Relaxed structures from a DFT study of the gas-phase oxidative addition Rh(acac) + N2H4 → Rh(acac)(NH2)2; acac: acetylacetonate

They can include metastable forms and fragments. Learned potentials proposed many of the starting structures.

A free molecule (5 C, 11 H, 2 N, 2 O and 1 Rh atoms, triplet), relaxed in ωB97X-D3(BJ):
21
pbc="F F F"
Rh 1.364 0.888 -0.532
C 0.054 -2.835 1.237
H 0.535 -3.511 0.514
H -0.931 -3.232 1.512
H 0.698 -2.801 2.13
C -0.021 -1.451 0.637
O 1.103 -0.955 0.302
C -1.278 -0.832 0.498
H -2.146 -1.397 0.837
C -1.52 0.447 -0.037
C -2.939 0.957 -0.111
H -3.67 0.235 0.276
H -3.011 1.894 0.462
H -3.178 1.195 -1.159
O -0.642 1.254 -0.483
N 1.595 2.587 -1.301
H 2.466 3.019 -1.579
H 0.796 3.182 -1.481
N 3.21 0.542 -0.575
H 3.939 1.152 -0.918
H 3.576 -0.337 -0.229

A free molecule (5 C, 11 H, 2 N, 2 O and 1 Rh atoms, singlet), relaxed in ωB97X-D3(BJ):
21
pbc="F F F"
Rh 1.324 1.035 0.341
C -2.571 -0.264 1.696
H -3.033 0.732 1.769
H -3.304 -0.979 1.3
H -2.278 -0.564 2.714
C -1.33 -0.165 0.839
O -0.459 0.662 1.262
C -1.232 -0.962 -0.316
H -2.073 -1.621 -0.532
C -0.154 -0.992 -1.221
C -0.222 -1.916 -2.415
H -0.134 -1.316 -3.334
H 0.64 -2.599 -2.387
H -1.151 -2.499 -2.447
O 0.913 -0.303 -1.146
N 1.686 2.264 1.715
H 1.013 2.413 2.458
H 2.511 2.838 1.828
N 2.962 1.363 -0.519
H 3.198 0.874 -1.374
H 3.694 1.999 -0.23

The reactants' complex (5 C, 11 H, 2 N, 2 O and 1 Rh atoms, triplet), relaxed in ωB97X-D3(BJ):
21
pbc="F F F"
Rh -0.105 -0.126 1.931
C 1.323 -3.249 -0.742
H 0.628 -4.041 -0.421
H 1.465 -3.308 -1.829
H 2.284 -3.436 -0.238
C 0.782 -1.907 -0.289
O 0.613 -1.809 0.964
C 0.523 -0.928 -1.275
H 0.737 -1.226 -2.302
C 0.018 0.381 -1.108
C -0.187 1.228 -2.35
H 0.387 2.162 -2.245
H 0.117 0.717 -3.274
H -1.251 1.503 -2.423
O -0.294 0.942 -0.017
N -1.729 2.356 2.112
H -1.675 3.348 2.321
H -1.409 2.199 1.159
N -0.838 1.623 2.966
H -0.04 2.187 3.249
H -1.35 1.385 3.809
